Relaxed structures: Fm-3m Ag(110) on I41/amd CaCrO4(100)

8 cells of Ag(110) on 2 of CaCrO4(100), with [1-12] along [01-1]; the film is strained by +0.6% and −4.8% in the plane and +2.6% along its normal. The learned potential PET-MAD placed the film on the substrate, for up to three pairs of terminations. DFT then relaxed up to 6 Å on each side of the interface, with the rest of the substrate held and the rest of the film rigid, and the same atoms of each slab alone.

The interface (Ag64Ca20Cr20O80), relaxed in r2SCAN+rVV10:
184
Lattice="6.2562 7.2173 0 -6.2562 7.2173 0 0 0 43.2" pbc="T T F"
O 2.572 3.602 7.077
O -4.134 7.202 7.076
O 2.122 7.202 7.076
O 2.572 10.819 7.077
O 0.521 2.297 8.254
Cr 1.538 3.597 8.307
O 0.517 4.896 8.264
O -2.079 5.907 8.267
O 4.177 5.907 8.267
Cr -3.1 7.206 8.306
Cr 3.156 7.206 8.306
O -2.082 8.507 8.25
O 4.175 8.507 8.25
O 0.521 9.514 8.254
Cr 1.538 10.815 8.307
O 0.517 12.114 8.264
Ca -1.618 3.598 8.426
Ca -6.203 7.207 8.426
Ca 0.053 7.207 8.426
Ca -1.618 10.815 8.426
O 2.506 3.593 9.646
O -4.069 7.212 9.646
O 2.188 7.213 9.646
O 2.506 10.811 9.646
O -1.007 3.6 10.655
O -0.552 7.22 10.655
O 5.704 7.22 10.655
O -1.007 10.817 10.655
Ca 3.116 3.607 11.934
Ca -4.678 7.215 11.932
Ca 1.578 7.215 11.932
Ca 3.116 10.824 11.934
O 0.99 2.306 11.965
Cr -0.006 3.605 11.955
O 0.987 4.907 11.955
O -2.548 5.914 11.954
O 3.708 5.914 11.954
Cr -1.556 7.216 11.954
Cr 4.701 7.216 11.954
O -2.554 8.514 11.958
O 3.702 8.514 11.958
O 0.99 9.524 11.965
Cr -0.006 10.822 11.955
O 0.988 12.124 11.955
O -1.01 3.609 13.248
O -0.554 7.217 13.248
O 5.702 7.217 13.248
O -1.01 10.826 13.248
O 2.574 3.609 14.238
O -4.138 7.217 14.238
O 2.119 7.217 14.238
O 2.573 10.826 14.238
Ca 0 0 15.547
O 0.554 2.299 15.547
Ca -1.564 3.609 15.547
Cr 1.564 3.609 15.547
O 0.554 4.918 15.547
O -2.119 5.908 15.547
O 4.138 5.908 15.547
Cr -3.128 7.217 15.547
Ca 0 7.217 15.547
Cr 3.128 7.217 15.547
O -2.119 8.527 15.547
O 4.138 8.527 15.547
O 0.554 9.516 15.547
Ca -1.564 10.826 15.547
Cr 1.564 10.826 15.547
O 0.555 12.135 15.547
O 2.574 3.609 16.857
O -4.138 7.217 16.857
O 2.119 7.217 16.857
O 2.573 10.826 16.857
O -1.01 3.609 17.846
O -0.554 7.217 17.846
O 5.702 7.217 17.846
O -1.01 10.826 17.846
O 0.995 2.312 19.137
Cr -0.009 3.607 19.139
Ca 3.124 3.61 19.123
Ca -4.687 7.221 19.125
Cr -1.552 7.219 19.141
Cr 4.695 7.229 19.141
O -2.554 8.517 19.142
O 3.69 8.524 19.124
O 0.997 9.525 19.136
Cr -0.005 10.822 19.142
Ca 3.11 10.828 19.148
O 0.984 4.913 19.159
O -2.549 5.916 19.158
O 3.698 5.925 19.167
Ca 1.585 7.221 19.156
O 0.992 12.125 19.16
O -1.035 3.589 20.435
O -0.526 7.232 20.436
O 5.694 7.257 20.453
O -1.008 10.808 20.452
O 2.515 3.607 21.414
O -4.086 7.224 21.42
O 2.247 7.353 21.531
O 2.478 10.742 21.508
Ca -1.617 3.596 22.627
Ca 0.032 7.24 22.631
Cr 1.508 3.617 22.71
Ca -6.209 7.228 22.657
Cr -3.095 7.238 22.729
Ca -1.614 10.848 22.66
O 0.492 2.313 22.788
O 0.49 4.918 22.754
O -2.087 5.928 22.816
O -2.075 8.54 22.787
O 4.192 5.928 22.88
Cr 3.143 7.212 22.905
Cr 1.545 10.846 22.863
O 0.518 12.145 22.858
O 0.518 9.547 23.078
O 4.157 8.519 23.21
O 2.557 3.647 24.015
O -4.148 7.272 24.014
O 1.994 7.021 24.101
O 2.638 10.947 24.097
Ag 4.755 8.617 25.725
Ag 1.676 5.052 25.8
Ag 0.106 10.436 25.843
Ag -0.715 13.11 25.824
Ag -2.289 4.117 25.904
Ag -3.029 6.803 25.928
Ag 0.883 7.773 25.935
Ag -3.824 9.486 25.852
Ag 0.064 3.219 27.191
Ag -0.686 5.913 27.244
Ag -5.448 7.731 27.245
Ag 3.253 6.824 27.285
Ag -1.455 8.63 27.263
Ag 2.449 9.531 27.335
Ag -2.246 11.321 27.258
Ag 1.613 12.243 27.316
Ag 1.647 5.014 28.706
Ag 4.787 8.644 28.742
Ag -3.839 9.523 28.715
Ag -2.248 4.133 28.774
Ag -3.043 6.831 28.756
Ag 0.863 7.717 28.777
Ag 0.078 10.428 28.777
Ag -0.705 13.139 28.778
Ag 0.098 3.219 30.217
Ag -0.691 5.924 30.241
Ag 3.209 6.824 30.23
Ag -5.387 7.732 30.227
Ag -1.493 8.631 30.237
Ag 2.436 9.533 30.247
Ag -2.282 11.332 30.223
Ag 1.65 12.242 30.243
Ag -2.262 4.12 31.699
Ag 1.648 5.022 31.699
Ag -3.044 6.826 31.699
Ag 0.866 7.729 31.699
Ag 4.776 8.631 31.699
Ag -3.826 9.533 31.699
Ag 0.084 10.435 31.699
Ag -0.698 13.142 31.699
Ag 0.083 3.216 33.168
Ag -0.699 5.922 33.168
Ag 3.211 6.825 33.168
Ag -5.391 7.727 33.168
Ag -1.481 8.629 33.168
Ag 2.429 9.531 33.168
Ag -2.263 11.335 33.168
Ag 1.647 12.238 33.168
Ag -2.263 4.117 34.685
Ag 1.647 5.019 34.685
Ag -3.045 6.823 34.685
Ag 0.865 7.726 34.685
Ag 4.775 8.628 34.685
Ag -3.827 9.53 34.685
Ag 0.083 10.432 34.685
Ag -0.699 13.139 34.685
Ag 0.08 3.215 36.078
Ag -0.702 5.922 36.078
Ag 3.208 6.824 36.078
Ag -5.394 7.726 36.078
Ag -1.484 8.629 36.078
Ag 2.426 9.531 36.078
Ag -2.266 11.335 36.078
Ag 1.644 12.237 36.078

The strained slab of Fm-3m Ag(110) alone (Ag64), relaxed in r2SCAN+rVV10:
64
Lattice="6.2562 7.2173 0 -6.2562 7.2173 0 0 0 24" pbc="T T F"
Ag -2.267 4.128 6.879
Ag 1.643 5.03 6.879
Ag -3.049 6.834 6.879
Ag 0.861 7.737 6.879
Ag 4.771 8.639 6.879
Ag -3.831 9.541 6.879
Ag 0.079 10.443 6.879
Ag -0.703 13.149 6.879
Ag 0.081 3.225 8.271
Ag -0.701 5.931 8.271
Ag 3.209 6.834 8.271
Ag -5.393 7.736 8.271
Ag -1.483 8.638 8.271
Ag 2.427 9.54 8.271
Ag -2.265 11.344 8.271
Ag 1.645 12.247 8.271
Ag -2.264 4.128 9.788
Ag 1.646 5.03 9.788
Ag -3.046 6.834 9.788
Ag 0.864 7.736 9.788
Ag 4.774 8.638 9.788
Ag -3.828 9.54 9.788
Ag 0.082 10.443 9.788
Ag -0.7 13.149 9.788
Ag 0.083 3.225 11.257
Ag -0.699 5.932 11.257
Ag 3.211 6.834 11.257
Ag -5.391 7.736 11.257
Ag -1.481 8.638 11.257
Ag 2.429 9.54 11.257
Ag -2.263 11.345 11.257
Ag 1.647 12.247 11.257
Ag -2.263 4.127 12.742
Ag 1.647 5.029 12.742
Ag -3.045 6.834 12.742
Ag 0.865 7.736 12.742
Ag 4.775 8.638 12.742
Ag -3.827 9.54 12.742
Ag 0.083 10.442 12.742
Ag -0.699 13.149 12.742
Ag 0.082 3.223 14.211
Ag -0.7 5.93 14.211
Ag 3.21 6.832 14.211
Ag -5.392 7.734 14.211
Ag -1.482 8.636 14.211
Ag 2.428 9.538 14.211
Ag -2.264 11.342 14.211
Ag 1.646 12.245 14.211
Ag -2.264 4.124 15.728
Ag 1.646 5.026 15.728
Ag -3.046 6.831 15.728
Ag 0.864 7.733 15.728
Ag 4.774 8.635 15.728
Ag -3.828 9.537 15.728
Ag 0.082 10.439 15.728
Ag -0.7 13.146 15.728
Ag 0.079 3.223 17.121
Ag -0.703 5.929 17.121
Ag 3.207 6.831 17.121
Ag -5.396 7.733 17.121
Ag -1.485 8.636 17.121
Ag 2.425 9.538 17.121
Ag -2.267 11.342 17.121
Ag 1.643 12.244 17.121
